Relaxed point defects in CdBeSe2 (Pna21)

Each is one defect in a periodic cell, named by the atoms that it adds and removes. Nearby atoms may have rearranged, and its site needn't be the most stable one. Unless it was free, the lattice is the bulk crystal's, which may come from another functional.

Fe in place of one Cd atom (Be16Cd15FeSe32, charge +2, atomic moments summing to 3.8 μB), relaxed in HSE06:
64
Lattice="-6.7872 -8.0318 6.525 6.7872 -8.0318 6.525 -6.7872 8.0318 6.525" pbc="T T T"
Cd -0.599 -0.969 3.269
Se -2.626 2.794 3.866
Se 0.343 -3.219 4.287
Se -3.035 -0.793 4.286
Fe -6.16 -7.039 6.539
Cd 0.596 -7.048 6.503
Cd -2.798 -4.979 6.516
Cd 3.995 -5.022 6.512
Be -6.288 -3.024 6.494
Be 0.461 -3.016 6.53
Be -2.923 -1.003 6.527
Cd -6.197 0.99 6.539
Cd -2.742 3.015 6.515
Be -6.265 5.038 6.506
Se -4.148 -2.792 7.154
Se -0.75 -1.215 7.168
Se -3.912 -7.249 7.494
Se -7.056 -4.948 7.493
Se -3.75 0.795 7.543
Se -7.156 3.274 7.544
Se 3.025 -7.236 7.558
Se -0.375 -4.815 7.554
Cd -4.006 -11.054 9.787
Cd 2.795 -11.064 9.766
Cd -0.613 -8.995 9.785
Be -3.901 -7.016 9.806
Be 2.928 -7.023 9.798
Be -7.242 -5.061 9.8
Be -0.475 -5.035 9.792
Cd -4.003 -3.03 9.795
Cd -7.375 -0.989 9.779
Cd -0.616 -0.991 9.805
Be -3.861 1.021 9.773
Be -7.253 3.019 9.778
Se -6.037 -6.819 10.448
Se 0.755 -6.811 10.422
Se -2.655 -5.245 10.389
Se -6.036 1.225 10.389
Se -9.426 2.798 10.413
Se -2.648 2.806 10.406
Se 0.361 -11.244 10.806
Se -3.052 -8.81 10.81
Se -6.438 -3.244 10.812
Se 0.353 -3.229 10.812
Se -9.816 -0.812 10.806
Se -3.049 -0.773 10.811
Cd -2.801 -5.014 13.038
Be -9.731 -1.041 13.02
Be -2.929 -0.961 13.033
Be -2.931 -9.053 13.058
Cd -6.171 -7.054 13.083
Be -6.313 -3.001 13.06
Se -0.647 -1.064 13.618
Se -4.141 -10.852 13.66
Se -0.754 -9.292 13.671
Se -10.909 -2.82 13.666
Se -4.114 -2.775 13.656
Se -7.567 -1.202 13.672
Se -3.743 -7.253 14.118
Se -7.107 -4.806 14.123
Cd -4.006 -11.079 16.295
Be -3.824 -7.033 16.357
Be -7.275 -4.999 16.358
Se -6.03 -6.814 17.134

Fe in place of one Cd atom (Be16Cd15FeSe32, charge -2, atomic moments summing to 2.3 μB), loosely relaxed in HSE06:
64
Lattice="-6.7872 -8.0318 6.525 6.7872 -8.0318 6.525 -6.7872 8.0318 6.525" pbc="T T T"
Cd -0.615 -0.968 3.17
Se -2.618 2.782 3.865
Se 0.323 -3.222 4.277
Se -3.022 -0.76 4.29
Fe -6.149 -7.043 6.529
Cd 0.61 -7.036 6.524
Cd -2.867 -5.08 6.543
Be 0.471 -3.003 6.52
Be -2.901 -1.013 6.527
Cd -6.189 0.983 6.529
Cd -2.766 3.032 6.51
Be -6.325 5.074 6.529
Cd 4.11 -5.005 6.556
Be -6.305 -3.039 6.554
Se -4.136 -2.787 7.135
Se -0.749 -1.222 7.166
Se 3.047 -7.249 7.546
Se -7.033 -4.89 7.523
Se -0.388 -4.794 7.543
Se -7.139 3.242 7.547
Se -3.867 -7.288 7.553
Se -3.752 0.78 7.551
Be -7.248 -5.038 9.743
Cd -4.005 -11.077 9.799
Cd 2.789 -11.067 9.797
Cd -0.614 -9.017 9.785
Be -3.887 -7.038 9.767
Be 2.92 -7.013 9.784
Be -0.488 -5.025 9.783
Cd -3.988 -3.029 9.791
Cd -7.413 -0.991 9.794
Cd -0.564 -0.908 9.831
Be -3.868 1.014 9.792
Be -7.277 3.003 9.786
Se -6.036 -6.815 10.411
Se 0.756 -6.801 10.411
Se -2.642 -5.26 10.403
Se -6.033 1.225 10.404
Se -9.42 2.776 10.414
Se -2.629 2.781 10.416
Se 0.337 -11.258 10.833
Se -3.04 -8.815 10.821
Se -6.438 -3.24 10.813
Se 0.322 -3.226 10.812
Se -9.828 -0.768 10.829
Se -3.03 -0.768 10.814
Cd -6.182 -7.052 13.044
Be -2.926 -9.049 13.06
Cd -2.798 -5.001 13.055
Be -6.298 -2.999 13.054
Be -9.729 -0.99 13.074
Be -2.86 -1.004 13.053
Se -4.149 -10.839 13.644
Se -0.697 -1.126 13.609
Se -0.759 -9.265 13.67
Se -10.94 -2.799 13.667
Se -4.14 -2.776 13.657
Se -7.546 -1.22 13.661
Se -3.76 -7.258 14.098
Se -7.117 -4.799 14.094
Cd -4.008 -11.064 16.314
Be -3.914 -7.008 16.349
Be -7.24 -5.052 16.343
Se -6.02 -6.783 17.042

Mn in place of one Be atom (Be15Cd16MnSe32, charge +3, atomic moments summing to 2.3 μB), loosely relaxed in r2SCAN:
64
Lattice="-6.7872 -8.0318 6.525 6.7872 -8.0318 6.525 -6.7872 8.0318 6.525" pbc="T T T"
Cd -0.598 -0.994 3.27
Se -2.664 2.806 3.894
Se 0.35 -3.234 4.294
Se -3.032 -0.774 4.293
Cd -6.164 -7.149 6.48
Cd 0.628 -7.043 6.513
Cd -2.705 -5.097 6.504
Cd 3.901 -5.006 6.483
Be 0.476 -3.012 6.514
Be -2.818 -0.909 6.486
Cd -6.127 1.078 6.512
Cd -2.78 3.049 6.528
Be -6.293 5.021 6.516
Mn -6.269 -2.98 6.592
Se -0.716 -1.212 7.15
Se -3.976 -2.806 7.187
Se -3.773 -7.248 7.563
Se 3.043 -7.245 7.562
Se -7.217 -4.928 7.57
Se -0.325 -4.806 7.562
Se -3.735 0.789 7.553
Se -7.166 3.247 7.561
Cd -0.661 -8.907 9.748
Cd -4.028 -11.071 9.761
Cd 2.878 -11.047 9.752
Be -3.893 -7.017 9.797
Be 2.912 -7.013 9.791
Be -0.482 -5.017 9.797
Cd -0.609 -0.998 9.786
Be -3.879 1.008 9.789
Be -7.276 3.01 9.796
Be -7.299 -5.054 9.894
Cd -3.973 -3.05 9.902
Cd -7.397 -0.96 9.904
Se -6.045 -6.822 10.421
Se 0.757 -6.799 10.416
Se -2.639 -5.258 10.4
Se -6.032 1.235 10.4
Se -9.442 2.796 10.406
Se -2.654 2.8 10.399
Se 0.365 -11.214 10.746
Se -3.066 -8.834 10.809
Se -6.437 -3.237 10.825
Se 0.347 -3.226 10.818
Se -9.852 -0.787 10.819
Se -3.031 -0.771 10.815
Be -3.046 -9.028 13.015
Cd -2.788 -4.999 13.027
Be -2.909 -1.003 13.049
Cd -6.178 -7.034 13.053
Be -6.305 -2.997 13.072
Be -9.712 -1.016 13.054
Se -4.15 -10.828 13.686
Se -0.814 -9.131 13.71
Se -10.93 -2.8 13.664
Se -4.143 -2.795 13.656
Se -7.54 -1.209 13.657
Se -0.764 -1.246 13.688
Se -3.748 -7.229 14.081
Se -7.138 -4.802 14.096
Cd -4.02 -11.06 16.324
Be -3.883 -7.02 16.32
Be -7.315 -5.108 16.297
Se -6.045 -6.817 16.927

Mn in place of one Be atom (Be15Cd16MnSe32, charge +1, atomic moments summing to 3.8 μB), loosely relaxed in r2SCAN:
64
Lattice="-6.7872 -8.0318 6.525 6.7872 -8.0318 6.525 -6.7872 8.0318 6.525" pbc="T T T"
Cd -0.609 -0.993 3.268
Se -2.669 2.795 3.901
Se 0.353 -3.229 4.3
Se -3.036 -0.781 4.299
Cd -6.173 -7.146 6.478
Cd 0.61 -7.042 6.523
Cd -2.741 -5.047 6.517
Cd 3.956 -5.032 6.493
Be 0.496 -3.012 6.529
Be -2.841 -0.945 6.529
Cd -6.128 1.092 6.509
Cd -2.805 3.053 6.521
Be -6.305 5.026 6.535
Mn -6.279 -2.996 6.558
Se -0.703 -1.219 7.165
Se -3.937 -2.763 7.264
Se 3.026 -7.255 7.563
Se -3.762 -7.239 7.553
Se -7.212 -4.995 7.626
Se -0.343 -4.799 7.56
Se -3.733 0.806 7.56
Se -7.158 3.255 7.571
Cd -0.634 -8.952 9.725
Cd -4.02 -11.068 9.776
Cd 2.821 -11.041 9.753
Be -3.886 -7.024 9.795
Be 2.909 -7.017 9.799
Be -0.484 -5.018 9.8
Cd -0.611 -0.991 9.8
Be -3.885 1.022 9.799
Be -7.28 3.015 9.809
Be -7.291 -5.087 9.862
Cd -3.967 -3.041 9.915
Cd -7.397 -0.965 9.869
Se -6.034 -6.84 10.44
Se 0.748 -6.8 10.405
Se -2.637 -5.263 10.421
Se -6.041 1.24 10.418
Se -9.451 2.805 10.416
Se -2.653 2.799 10.396
Se 0.32 -11.255 10.632
Se -3.045 -8.829 10.797
Se -6.439 -3.246 10.805
Se 0.353 -3.228 10.823
Se -9.845 -0.784 10.812
Se -3.03 -0.761 10.827
Be -2.985 -9.028 13.021
Cd -6.174 -7.052 13.05
Be -6.31 -3.004 13.045
Be -9.708 -1.004 13.048
Cd -2.783 -4.999 13.053
Be -2.918 -1.01 13.058
Se -7.543 -1.212 13.637
Se -4.124 -10.836 13.676
Se -0.808 -9.054 13.733
Se -10.935 -2.778 13.673
Se -4.148 -2.796 13.653
Se -0.767 -1.248 13.688
Se -7.153 -4.818 14.023
Se -3.75 -7.237 14.087
Be -7.302 -5.06 16.234
Cd -4.012 -11.061 16.315
Be -3.887 -7.015 16.327
Se -6.051 -6.805 16.915

Mn in place of one Be atom (Be15Cd16MnSe32, charge -1, atomic moments summing to 3.9 μB), loosely relaxed in r2SCAN:
64
Lattice="-6.7872 -8.0318 6.525 6.7872 -8.0318 6.525 -6.7872 8.0318 6.525" pbc="T T T"
Cd -0.618 -0.992 3.266
Se -2.68 2.782 3.923
Se 0.35 -3.233 4.295
Se -3.03 -0.777 4.318
Cd -6.173 -7.114 6.522
Cd 0.627 -7.053 6.521
Cd -2.713 -5.031 6.521
Cd 3.96 -5.008 6.508
Mn -6.282 -2.989 6.547
Be 0.507 -3.004 6.534
Cd -6.181 1.016 6.531
Cd -2.855 3.03 6.538
Be -6.305 5.022 6.534
Be -2.817 -0.989 6.559
Se -3.902 -2.789 7.235
Se -0.678 -1.205 7.163
Se 3.03 -7.263 7.576
Se -3.74 -7.243 7.561
Se -7.242 -5.004 7.644
Se -0.3 -4.808 7.569
Se -3.751 0.775 7.57
Se -7.142 3.245 7.562
Cd 2.836 -11.046 9.731
Cd -0.623 -8.992 9.725
Cd -4.003 -11.051 9.809
Be -3.871 -7.035 9.793
Be 2.903 -7.028 9.815
Be -7.312 -5.096 9.844
Be -0.464 -5.041 9.799
Cd -7.435 -0.962 9.848
Cd -0.6 -0.98 9.802
Be -3.884 1.025 9.799
Be -7.274 3.003 9.797
Cd -3.95 -3.035 9.868
Se -6.028 -6.839 10.425
Se 0.751 -6.818 10.421
Se -2.617 -5.277 10.413
Se -6.036 1.234 10.419
Se -9.425 2.788 10.41
Se -2.646 2.8 10.394
Se 0.359 -11.268 10.597
Se -3.036 -8.809 10.823
Se -6.439 -3.245 10.768
Se 0.356 -3.237 10.82
Se -9.878 -0.761 10.831
Se -3.026 -0.745 10.829
Cd -6.195 -7.026 13.033
Cd -2.775 -4.988 13.038
Be -6.316 -3.006 13.003
Be -2.977 -8.963 13.075
Be -9.707 -1 13.055
Be -2.913 -1.008 13.055
Se -4.155 -2.788 13.614
Se -7.54 -1.217 13.615
Se -4.136 -10.802 13.665
Se -0.879 -9.076 13.748
Se -10.941 -2.774 13.689
Se -0.763 -1.26 13.682
Se -7.193 -4.8 14.006
Se -3.812 -7.179 14.093
Be -7.29 -5.037 16.226
Cd -3.995 -11.058 16.306
Be -3.906 -6.995 16.33
Se -6.058 -6.788 16.939

Mn in place of one Be atom (Be15Cd16MnSe32, charge -3, atomic moments summing to 2.5 μB), loosely relaxed in r2SCAN:
64
Lattice="-6.7872 -8.0318 6.525 6.7872 -8.0318 6.525 -6.7872 8.0318 6.525" pbc="T T T"
Cd -0.563 -0.962 3.153
Se -2.67 2.822 3.861
Se -3.001 -0.753 4.149
Se 0.316 -3.234 4.269
Cd -6.45 -6.495 6.358
Be -2.934 -0.985 6.378
Cd 0.714 -7 6.488
Mn -6.502 -3.592 6.463
Be 0.441 -3.015 6.53
Cd -6.328 0.925 6.537
Cd -2.879 3.027 6.496
Be -6.309 5.102 6.522
Cd -2.867 -5.032 6.613
Se -4.126 -2.733 6.883
Se -0.835 -1.289 7.153
Se 3.15 -7.07 7.442
Se -3.831 0.763 7.46
Se -7.16 3.284 7.546
Se -3.883 -7.284 7.557
Se -0.38 -4.834 7.55
Se -6.167 -4.757 8.43
Cd -4.166 -3.193 9.608
Be 2.935 -6.997 9.673
Cd -7.44 -1.069 9.741
Be -3.932 0.952 9.724
Cd -4.001 -11.128 9.814
Cd 2.755 -11.091 9.829
Cd -0.625 -9.005 9.834
Be -3.924 -7.06 9.808
Be -0.488 -5.084 9.801
Cd -0.729 -1.069 9.8
Be -7.316 2.997 9.784
Be -7.234 -5.074 10.219
Se -2.721 2.698 10.314
Se 0.786 -6.826 10.401
Se -2.619 -5.32 10.442
Se -6.101 1.185 10.354
Se -9.459 2.767 10.447
Se 0.267 -11.358 10.567
Se -6.032 -6.944 10.72
Se -3.06 -8.861 10.815
Se 0.356 -3.262 10.808
Se -3.155 -0.875 10.762
Se -9.853 -0.779 10.83
Se -6.53 -3.131 11.107
Cd -2.148 -12.75 13.013
Cd -2.811 -4.915 13.034
Be -2.9 -0.929 13.04
Be -2.973 -9.039 13.074
Be -9.718 -0.959 13.091
Be -6.339 -2.882 13.226
Cd -6.182 -7.147 13.315
Se -4.209 -10.821 13.64
Se -0.698 -1.078 13.569
Se -0.851 -9.315 13.658
Se -10.936 -2.772 13.68
Se -4.126 -2.714 13.726
Se -7.552 -1.087 13.743
Se -7.219 -4.79 13.989
Se -3.679 -7.186 14.079
Be -7.385 -5.12 16.147
Cd -4.018 -11.023 16.244
Be -3.897 -7.029 16.301
Se -6.1 -6.907 16.72

Mn in place of one Be atom (Be15Cd16MnSe32, charge -2, atomic moments summing to 3.3 μB), loosely relaxed in r2SCAN:
64
Lattice="-6.7872 -8.0318 6.525 6.7872 -8.0318 6.525 -6.7872 8.0318 6.525" pbc="T T T"
Cd -0.635 -1.016 3.263
Se -2.656 2.789 3.902
Se 0.33 -3.26 4.297
Se -3.066 -0.756 4.268
Cd -6.121 -7.252 6.463
Cd 0.752 -7.014 6.542
Mn -6.657 -3.165 6.516
Be 0.443 -3.009 6.542
Be -2.937 -1.007 6.509
Cd -6.214 0.979 6.472
Cd -2.864 3.037 6.518
Be -6.312 4.99 6.532
Cd -2.825 -4.985 6.56
Se -4.124 -2.761 7.111
Se -0.802 -1.255 7.161
Se 3.196 -7.047 7.481
Se -3.799 0.776 7.529
Se -3.707 -7.275 7.593
Se -0.367 -4.828 7.552
Se -7.156 3.211 7.563
Se -6.841 -5.179 7.844
Cd -0.647 -9.016 9.733
Be 2.935 -7.002 9.714
Cd -4.008 -3.045 9.741
Cd -3.999 -11.08 9.833
Cd 2.808 -11.055 9.756
Be -3.881 -7.058 9.832
Be -0.489 -5.06 9.785
Cd -0.637 -1.029 9.81
Be -3.912 1 9.77
Be -7.291 2.977 9.81
Cd -7.453 -0.998 9.869
Be -7.253 -5.166 9.951
Se -2.676 2.747 10.342
Se 0.762 -6.832 10.363
Se -2.647 -5.262 10.406
Se -6.053 1.209 10.42
Se -9.442 2.792 10.442
Se -6.014 -6.927 10.544
Se 0.328 -11.303 10.58
Se -6.431 -3.268 10.813
Se 0.35 -3.276 10.823
Se -9.902 -0.76 10.847
Se -3.077 -0.778 10.806
Se -3.043 -8.822 10.853
Cd -2.344 -12.557 12.932
Cd -2.801 -4.928 13.027
Be -6.3 -2.995 13.022
Be -3.039 -8.931 13.114
Cd -6.24 -7.112 13.143
Be -9.674 -1.005 13.066
Be -2.943 -0.917 13.05
Se -4.154 -2.729 13.634
Se -7.496 -1.187 13.599
Se -4.241 -10.727 13.689
Se -10.945 -2.774 13.693
Se -0.783 -1.296 13.666
Se -0.927 -9.076 13.758
Se -7.194 -4.812 13.992
Se -3.82 -7.115 14.12
Be -7.353 -5.047 16.194
Cd -3.996 -11.061 16.3
Be -3.919 -6.984 16.356
Se -6.089 -6.81 16.915

Mn in place of one Be atom (Be15Cd16MnSe32, atomic moments summing to 4.5 μB), loosely relaxed in r2SCAN:
64
Lattice="-6.7872 -8.0318 6.525 6.7872 -8.0318 6.525 -6.7872 8.0318 6.525" pbc="T T T"
Cd -0.608 -0.991 3.264
Se -2.687 2.79 3.915
Se 0.354 -3.231 4.303
Se -3.03 -0.789 4.302
Cd -6.173 -7.11 6.505
Cd 0.621 -7.053 6.523
Cd -2.698 -5.052 6.521
Cd 3.956 -5.02 6.51
Mn -6.271 -2.982 6.539
Be 0.511 -3.003 6.54
Be -2.813 -0.985 6.545
Cd -6.158 1.041 6.524
Cd -2.844 3.034 6.535
Be -6.303 5.03 6.54
Se -3.881 -2.802 7.23
Se -0.681 -1.206 7.163
Se 3.027 -7.265 7.568
Se -3.752 -7.241 7.553
Se -7.24 -4.993 7.638
Se -0.298 -4.807 7.572
Se -3.747 0.774 7.561
Se -7.142 3.248 7.568
Cd 2.837 -11.056 9.741
Cd -0.646 -8.969 9.732
Cd -4.013 -11.055 9.793
Be -3.883 -7.024 9.795
Be 2.898 -7.029 9.807
Be -0.478 -5.031 9.805
Cd -0.602 -0.984 9.797
Be -3.883 1.018 9.797
Be -7.271 3.004 9.805
Be -7.313 -5.085 9.853
Cd -3.97 -3.036 9.858
Cd -7.42 -0.965 9.85
Se -6.037 -6.83 10.424
Se 0.741 -6.818 10.419
Se -2.636 -5.259 10.42
Se -6.038 1.228 10.417
Se -9.431 2.787 10.412
Se -2.656 2.803 10.398
Se 0.354 -11.25 10.584
Se -3.047 -8.814 10.818
Se -6.436 -3.24 10.79
Se 0.354 -3.23 10.825
Se -9.863 -0.78 10.821
Se -3.028 -0.768 10.823
Cd -6.196 -7.027 13.036
Cd -2.77 -5.001 13.049
Be -6.309 -3.006 13.032
Be -2.974 -8.971 13.068
Be -9.707 -1.005 13.055
Be -2.907 -1.009 13.056
Se -4.14 -2.795 13.636
Se -7.544 -1.218 13.632
Se -4.124 -10.811 13.671
Se -0.863 -9.05 13.748
Se -10.938 -2.779 13.685
Se -0.757 -1.245 13.683
Se -7.191 -4.804 14.014
Se -3.808 -7.19 14.089
Be -7.301 -5.044 16.231
Cd -4.012 -11.062 16.305
Be -3.904 -7.008 16.326
Se -6.061 -6.793 16.932

Mn in place of one Be atom (Be15Cd16MnSe32, charge +2, atomic moments summing to 3 μB), loosely relaxed in r2SCAN:
64
Lattice="-6.7872 -8.0318 6.525 6.7872 -8.0318 6.525 -6.7872 8.0318 6.525" pbc="T T T"
Cd -0.6 -0.998 3.274
Se -2.668 2.799 3.907
Se 0.355 -3.234 4.292
Se -3.035 -0.78 4.292
Cd -6.169 -7.124 6.485
Cd 0.629 -7.042 6.517
Cd -2.709 -5.086 6.509
Cd 3.937 -5.009 6.491
Mn -6.271 -2.999 6.515
Be 0.479 -3.018 6.519
Be -2.842 -0.94 6.499
Cd -6.135 1.07 6.512
Cd -2.8 3.042 6.532
Be -6.291 5.024 6.519
Se -3.971 -2.811 7.248
Se -0.724 -1.232 7.166
Se -3.772 -7.247 7.559
Se 3.05 -7.242 7.56
Se -7.201 -4.908 7.646
Se -0.332 -4.808 7.565
Se -3.745 0.783 7.557
Se -7.165 3.246 7.56
Cd 2.853 -11.046 9.744
Cd -0.651 -8.921 9.718
Cd -4.022 -11.07 9.769
Be -3.891 -7.022 9.799
Be 2.913 -7.015 9.796
Be -0.484 -5.017 9.803
Cd -0.61 -0.984 9.8
Be -3.884 1.012 9.797
Be -7.278 3.011 9.799
Be -7.291 -5.064 9.908
Cd -3.963 -3.045 9.92
Cd -7.401 -0.964 9.893
Se -6.042 -6.833 10.437
Se 0.754 -6.797 10.416
Se -2.637 -5.266 10.417
Se -6.04 1.238 10.409
Se -9.446 2.798 10.411
Se -2.65 2.801 10.401
Se 0.341 -11.222 10.627
Se -3.056 -8.831 10.8
Se -6.431 -3.233 10.824
Se 0.351 -3.223 10.817
Se -9.85 -0.781 10.817
Se -3.029 -0.763 10.826
Be -3.018 -9.03 13.012
Cd -2.794 -4.993 13.042
Be -9.707 -1.009 13.048
Cd -6.183 -7.059 13.058
Be -6.305 -2.991 13.059
Be -2.904 -1.004 13.054
Se -7.54 -1.204 13.64
Se -4.145 -10.83 13.682
Se -0.825 -9.137 13.738
Se -10.93 -2.791 13.67
Se -4.143 -2.786 13.658
Se -0.754 -1.24 13.694
Se -7.147 -4.814 14.035
Se -3.75 -7.232 14.083
Be -7.309 -5.074 16.236
Cd -4.015 -11.059 16.324
Be -3.888 -7.018 16.325
Se -6.05 -6.793 16.926

Mn in place of one Be atom (Be15Cd16MnSe32, charge +2, atomic moments summing to 3.1 μB), relaxed in HSE06:
64
Lattice="-6.7872 -8.0318 6.525 6.7872 -8.0318 6.525 -6.7872 8.0318 6.525" pbc="T T T"
Cd -0.607 -0.994 3.275
Se -2.671 2.799 3.909
Se 0.345 -3.237 4.296
Se -3.038 -0.779 4.3
Cd -6.166 -7.112 6.491
Cd 0.632 -7.047 6.521
Cd -2.705 -5.075 6.51
Cd 3.941 -5.011 6.486
Mn -6.268 -2.982 6.515
Be 0.474 -3.013 6.519
Be -2.834 -0.948 6.506
Cd -6.138 1.06 6.516
Cd -2.806 3.042 6.535
Be -6.294 5.031 6.517
Se -0.712 -1.218 7.163
Se -3.918 -2.803 7.25
Se 3.052 -7.255 7.568
Se -3.762 -7.247 7.559
Se -0.315 -4.807 7.569
Se -3.74 0.775 7.559
Se -7.152 3.253 7.565
Se -7.225 -4.939 7.652
Cd -0.65 -8.937 9.727
Cd -4.025 -11.069 9.776
Cd 2.84 -11.051 9.751
Be -3.883 -7.019 9.796
Be 2.916 -7.018 9.8
Be -0.475 -5.029 9.804
Cd -0.614 -0.982 9.807
Be -3.876 1.017 9.795
Be -7.271 3.003 9.801
Be -7.298 -5.073 9.892
Cd -3.961 -3.043 9.903
Cd -7.413 -0.96 9.901
Se -6.035 -6.832 10.423
Se 0.759 -6.808 10.417
Se -2.629 -5.263 10.418
Se -6.028 1.234 10.411
Se -9.434 2.797 10.408
Se -2.642 2.805 10.39
Se 0.338 -11.236 10.605
Se -3.062 -8.826 10.803
Se -6.435 -3.239 10.808
Se 0.343 -3.231 10.82
Se -9.867 -0.779 10.826
Se -3.035 -0.758 10.832
Be -3.029 -9.032 13.012
Cd -6.177 -7.05 13.043
Cd -2.783 -4.991 13.044
Be -6.311 -2.993 13.046
Be -9.713 -1.01 13.052
Be -2.907 -1.008 13.054
Se -4.148 -2.792 13.648
Se -7.548 -1.207 13.634
Se -4.153 -10.835 13.677
Se -10.938 -2.79 13.674
Se -0.758 -1.239 13.689
Se -0.874 -9.087 13.76
Se -7.147 -4.815 14.03
Se -3.747 -7.232 14.091
Be -7.299 -5.064 16.23
Cd -4.02 -11.06 16.322
Be -3.884 -7.013 16.33
Se -6.046 -6.792 16.923

Mn in place of one Be atom (Be15Cd16MnSe32, charge +1, atomic moments summing to 3.8 μB), relaxed in HSE06:
64
Lattice="-6.7872 -8.0318 6.525 6.7872 -8.0318 6.525 -6.7872 8.0318 6.525" pbc="T T T"
Cd -0.614 -0.991 3.265
Se -2.67 2.796 3.901
Se 0.346 -3.231 4.303
Se -3.04 -0.781 4.306
Cd -6.172 -7.134 6.484
Cd 0.617 -7.045 6.524
Cd -2.728 -5.052 6.514
Cd 3.963 -5.034 6.494
Be 0.49 -3.011 6.529
Be -2.837 -0.955 6.531
Cd -6.132 1.081 6.51
Cd -2.808 3.049 6.526
Be -6.313 5.031 6.537
Mn -6.284 -2.995 6.551
Se -0.694 -1.209 7.163
Se -3.911 -2.77 7.253
Se 3.029 -7.262 7.57
Se -3.757 -7.24 7.556
Se -7.218 -4.994 7.64
Se -0.327 -4.799 7.567
Se -3.731 0.793 7.562
Se -7.146 3.257 7.574
Cd -0.639 -8.956 9.728
Cd -4.024 -11.066 9.78
Cd 2.819 -11.044 9.751
Be -3.879 -7.019 9.796
Be 2.913 -7.017 9.804
Be -0.476 -5.025 9.803
Cd -0.615 -0.987 9.805
Be -3.874 1.026 9.799
Be -7.269 3.009 9.809
Be -7.296 -5.09 9.86
Cd -3.97 -3.039 9.902
Cd -7.408 -0.96 9.875
Se -6.029 -6.839 10.426
Se 0.752 -6.808 10.406
Se -2.63 -5.259 10.419
Se -6.029 1.235 10.415
Se -9.438 2.804 10.408
Se -2.644 2.805 10.389
Se 0.326 -11.251 10.616
Se -3.053 -8.823 10.804
Se -6.443 -3.246 10.799
Se 0.347 -3.232 10.827
Se -9.86 -0.781 10.822
Se -3.036 -0.758 10.833
Be -3.001 -9.032 13.023
Cd -6.173 -7.045 13.041
Be -6.317 -3.002 13.04
Cd -2.773 -4.999 13.051
Be -9.72 -1.011 13.054
Be -2.923 -1.014 13.06
Se -4.152 -2.803 13.64
Se -7.554 -1.21 13.628
Se -4.134 -10.84 13.669
Se -0.844 -9.036 13.744
Se -10.944 -2.785 13.673
Se -0.771 -1.241 13.682
Se -7.152 -4.815 14.025
Se -3.747 -7.239 14.092
Be -7.291 -5.05 16.236
Cd -4.017 -11.062 16.314
Be -3.881 -7.011 16.331
Se -6.045 -6.803 16.912

Mn in place of one Be atom (Be15Cd16MnSe32, atomic moments summing to 4.6 μB), relaxed in HSE06:
64
Lattice="-6.7872 -8.0318 6.525 6.7872 -8.0318 6.525 -6.7872 8.0318 6.525" pbc="T T T"
Cd -0.613 -0.99 3.264
Se -2.683 2.791 3.909
Se 0.347 -3.233 4.308
Se -3.034 -0.791 4.31
Cd -6.17 -7.104 6.508
Cd 0.627 -7.055 6.523
Cd -2.69 -5.052 6.521
Cd 3.959 -5.02 6.509
Mn -6.276 -2.984 6.536
Be 0.51 -2.997 6.543
Cd -6.157 1.04 6.527
Cd -2.841 3.033 6.535
Be -6.31 5.035 6.541
Be -2.814 -0.997 6.551
Se -3.882 -2.809 7.225
Se -0.682 -1.199 7.157
Se 3.032 -7.271 7.573
Se -3.745 -7.244 7.556
Se -7.242 -4.992 7.643
Se -0.287 -4.804 7.575
Se -3.74 0.766 7.564
Se -7.135 3.253 7.573
Cd 2.832 -11.057 9.741
Cd -0.651 -8.969 9.731
Cd -4.019 -11.054 9.795
Be -3.878 -7.018 9.797
Be 2.906 -7.03 9.81
Be -0.471 -5.035 9.806
Cd -0.605 -0.982 9.797
Be -3.875 1.022 9.797
Be -7.266 3 9.807
Be -7.312 -5.089 9.85
Cd -3.973 -3.036 9.856
Cd -7.429 -0.962 9.851
Se -6.033 -6.832 10.416
Se 0.75 -6.82 10.415
Se -2.628 -5.255 10.417
Se -6.029 1.227 10.414
Se -9.425 2.792 10.408
Se -2.651 2.806 10.393
Se 0.349 -11.252 10.581
Se -3.055 -8.808 10.823
Se -6.443 -3.243 10.79
Se 0.347 -3.233 10.828
Se -9.874 -0.777 10.824
Se -3.031 -0.763 10.829
Cd -6.19 -7.023 13.033
Be -6.316 -3.003 13.031
Be -2.975 -8.971 13.071
Cd -2.763 -5.003 13.051
Be -9.716 -1.01 13.054
Be -2.913 -1.016 13.058
Se -4.145 -2.803 13.629
Se -7.553 -1.213 13.623
Se -4.127 -10.812 13.666
Se -0.87 -9.049 13.744
Se -10.947 -2.783 13.681
Se -0.763 -1.24 13.677
Se -7.186 -4.802 14.018
Se -3.804 -7.193 14.093
Be -7.296 -5.042 16.233
Cd -4.018 -11.063 16.305
Be -3.901 -7.002 16.326
Se -6.055 -6.791 16.929
